Relaxed structures: Pmn21 Cu2MgSiSe4(010) on I-42d CuPN2(110)

1 cell of Cu2MgSiSe4(010) on 2 of CuPN2(110), with [001] along [1-10]; the film is strained by −3.1% and −3.1% in the plane and +3.3% along its normal. The learned potential PET-MAD placed the film on the substrate, for up to three pairs of terminations. DFT then relaxed up to 6 Å on each side of the interface, with the rest of the substrate held and the rest of the film rigid, and the same atoms of each slab alone.

The interface (40 Cu, 8 Mg, 48 N, 24 P, 32 Se and 8 Si atoms), relaxed in r2SCAN+rVV10:
160
Lattice="3.9928 4.8645 0 -5.9265 4.8645 0 0 0 60.48" pbc="T T F"
N -3.778 3.248 7.366
N 1.181 3.248 7.366
Cu -0.231 2.076 7.658
Cu -1.198 6.941 7.658
N -1.915 5.206 8.132
N 3.045 5.206 8.132
P -3.369 4.457 8.222
P 1.591 4.457 8.222
Cu -2.926 2.503 9.169
Cu 2.034 2.503 9.169
N -4.38 5.368 9.163
N 0.58 5.368 9.163
P -0.975 4.859 9.437
P 3.985 4.859 9.437
N -1.06 3.24 9.703
N -2.027 8.104 9.703
N -0.592 0.812 10.758
N -1.558 5.677 10.758
P -0.482 2.437 10.998
Cu -3.45 4.848 10.981
Cu 1.509 4.848 10.981
P -1.449 7.302 10.998
N 1.1 2.829 11.231
N 0.134 7.694 11.231
N -1.385 2.841 12.319
N -2.352 7.706 12.319
Cu 0 0 12.552
P -2.963 2.432 12.552
P 1.996 2.432 12.552
Cu -0.967 4.864 12.552
N -4.018 5.679 12.818
N 0.941 5.678 12.818
N -3.535 3.246 13.859
N 1.425 3.246 13.859
Cu -0.483 2.432 14.125
P -3.447 4.865 14.125
P 1.513 4.864 14.125
Cu -1.45 7.297 14.125
N -1.877 5.267 14.392
N 3.083 5.267 14.392
N -4.356 5.267 15.432
N 0.603 5.267 15.432
P 0 0 15.699
Cu -2.963 2.432 15.699
Cu 1.996 2.432 15.699
P -0.967 4.864 15.699
N -1.055 3.246 15.965
N -2.022 8.111 15.965
N -0.572 0.814 17.006
N -1.539 5.679 17.006
P -0.483 2.432 17.272
Cu -3.447 4.865 17.272
Cu 1.513 4.864 17.272
P -1.45 7.297 17.272
N 1.087 2.834 17.538
N 0.12 7.699 17.538
N -1.393 2.834 18.579
N -2.36 7.699 18.579
Cu 0 0 18.845
P -2.963 2.432 18.845
P 1.996 2.432 18.845
Cu -0.967 4.864 18.845
N -4.018 5.679 19.112
N 0.941 5.678 19.112
N -3.535 3.246 20.152
N 1.425 3.246 20.152
Cu -0.485 2.446 20.434
P -3.441 4.869 20.426
P 1.519 4.87 20.422
Cu -1.449 7.294 20.409
N -1.862 5.26 20.669
N 3.096 5.275 20.663
N -4.332 5.275 21.734
N 0.602 5.286 21.727
Cu -2.955 2.442 21.993
Cu 1.991 2.437 22.016
P -5.904 4.866 21.981
P -0.975 4.868 22.008
N -1.995 8.103 22.21
N -1.056 3.244 22.27
N -0.562 0.779 23.283
N -1.596 5.694 23.291
Cu 1.563 4.805 23.512
P -0.462 2.387 23.582
P -1.48 7.317 23.573
N 1.11 2.804 23.813
N 0.119 7.717 23.83
Cu -3.355 4.828 23.87
N -1.436 2.697 24.875
N -2.315 7.842 24.861
P 1.043 6.948 24.981
P 2.039 2.513 25.237
N 0.779 5.433 25.216
Cu -0.933 4.561 25.275
Cu -5.474 4.751 25.39
N -3.834 5.758 25.52
Cu 1.239 4.016 26.657
Cu -2.638 5.334 26.985
Se 0.217 7.638 27.267
Se 3.139 5.312 27.44
Se -0.683 4.309 28.118
Si -1.784 2.302 28.334
Mg -4.758 4.729 28.817
Se -3.43 6.903 28.775
Se 1.743 6.704 30.533
Mg 0.126 4.707 30.576
Si -2.827 7.185 30.941
Se -1.364 8.931 31.149
Cu -0.387 1.242 31.907
Cu -3.174 3.546 31.923
Se 1.236 2.953 32.112
Se -1.829 5.474 32.082
Se 3.087 5.493 34.195
Se 0.306 7.77 34.194
Cu 1.742 3.561 34.386
Cu -1.352 6.088 34.386
Se -0.394 4.107 35.298
Si -1.823 2.344 35.381
Mg -4.838 4.708 35.577
Se -3.24 6.682 35.713
Se 1.718 6.678 37.564
Mg 0.119 4.704 37.702
Si -2.789 7.21 37.896
Se -1.359 8.972 37.98
Cu -0.384 1.226 38.889
Cu -3.219 3.557 38.892
Se 1.276 2.904 39.086
Se -1.876 5.492 39.082
Se 3.087 5.493 41.18
Se 0.306 7.77 41.179
Cu 1.742 3.561 41.371
Cu -1.352 6.088 41.37
Se -0.394 4.107 42.283
Si -1.823 2.344 42.365
Mg -4.838 4.708 42.562
Se -3.24 6.682 42.698
Se 1.718 6.678 44.549
Mg 0.119 4.704 44.687
Si -2.789 7.21 44.881
Se -1.359 8.972 44.964
Cu -0.384 1.226 45.873
Cu -3.219 3.557 45.877
Se 1.276 2.904 46.07
Se -1.876 5.492 46.066
Se 3.087 5.493 48.164
Se 0.306 7.77 48.164
Cu 1.742 3.561 48.355
Cu -1.352 6.088 48.355
Se -0.387 4.111 49.244
Si -1.816 2.355 49.299
Mg -4.832 4.717 49.596
Se -3.22 6.706 49.725
Se 1.688 6.637 51.448
Mg 0.037 4.615 51.696
Si -2.773 7.234 51.939
Se -1.324 9.01 52.05
Cu -0.144 1.511 52.235
Cu -2.985 3.846 52.228
Se 1.345 2.993 53.171
Se -1.807 5.584 53.17

The strained slab of Pmn21 Cu2MgSiSe4(010) alone (16 Cu, 8 Mg, 32 Se and 8 Si atoms), relaxed in r2SCAN+rVV10:
64
Lattice="3.9928 4.8645 0 -5.9265 4.8645 0 0 0 40.32" pbc="T T F"
Se -0.834 0.688 7.118
Se -3.643 2.994 7.12
Cu 1.956 3.815 8.052
Cu -1.12 6.338 8.051
Se -0.36 4.128 8.191
Si -1.82 2.35 8.321
Mg -4.925 4.612 8.618
Se -3.27 6.627 8.882
Se 1.752 6.697 10.536
Mg 0.122 4.716 10.648
Si -2.788 7.213 11.045
Se -1.343 8.967 11.072
Cu -0.384 1.24 11.919
Cu -3.183 3.536 11.921
Se -1.833 5.471 12.149
Se 1.245 2.947 12.15
Se 3.113 5.507 14.221
Se 0.333 7.785 14.22
Cu 1.768 3.575 14.412
Cu -1.326 6.102 14.412
Se -0.367 4.121 15.325
Si -1.797 2.359 15.407
Mg -4.812 4.722 15.603
Se -3.214 6.696 15.74
Se 1.744 6.693 17.59
Mg 0.146 4.718 17.729
Si -2.763 7.224 17.922
Se -1.332 8.986 18.006
Cu -0.358 1.24 18.915
Cu -3.192 3.571 18.919
Se 1.302 2.918 19.112
Se -1.85 5.506 19.108
Se 3.113 5.507 21.206
Se 0.333 7.785 21.205
Cu 1.768 3.575 21.397
Cu -1.326 6.102 21.397
Se -0.367 4.121 22.31
Si -1.797 2.359 22.392
Mg -4.812 4.722 22.588
Se -3.214 6.696 22.724
Se 1.744 6.693 24.575
Mg 0.146 4.718 24.713
Si -2.763 7.224 24.907
Se -1.332 8.986 24.991
Cu -0.358 1.24 25.9
Cu -3.192 3.571 25.903
Se 1.302 2.918 26.097
Se -1.85 5.506 26.093
Se 3.113 5.507 28.191
Se 0.333 7.785 28.19
Cu 1.768 3.575 28.382
Cu -1.326 6.102 28.381
Si -1.79 2.369 29.325
Se -0.361 4.125 29.271
Mg -4.806 4.731 29.622
Se -3.194 6.72 29.751
Se 1.714 6.651 31.474
Mg 0.064 4.629 31.722
Si -2.747 7.248 31.965
Se -1.298 9.024 32.076
Cu -0.118 1.525 32.261
Cu -2.959 3.86 32.255
Se 1.371 3.007 33.197
Se -1.781 5.598 33.196
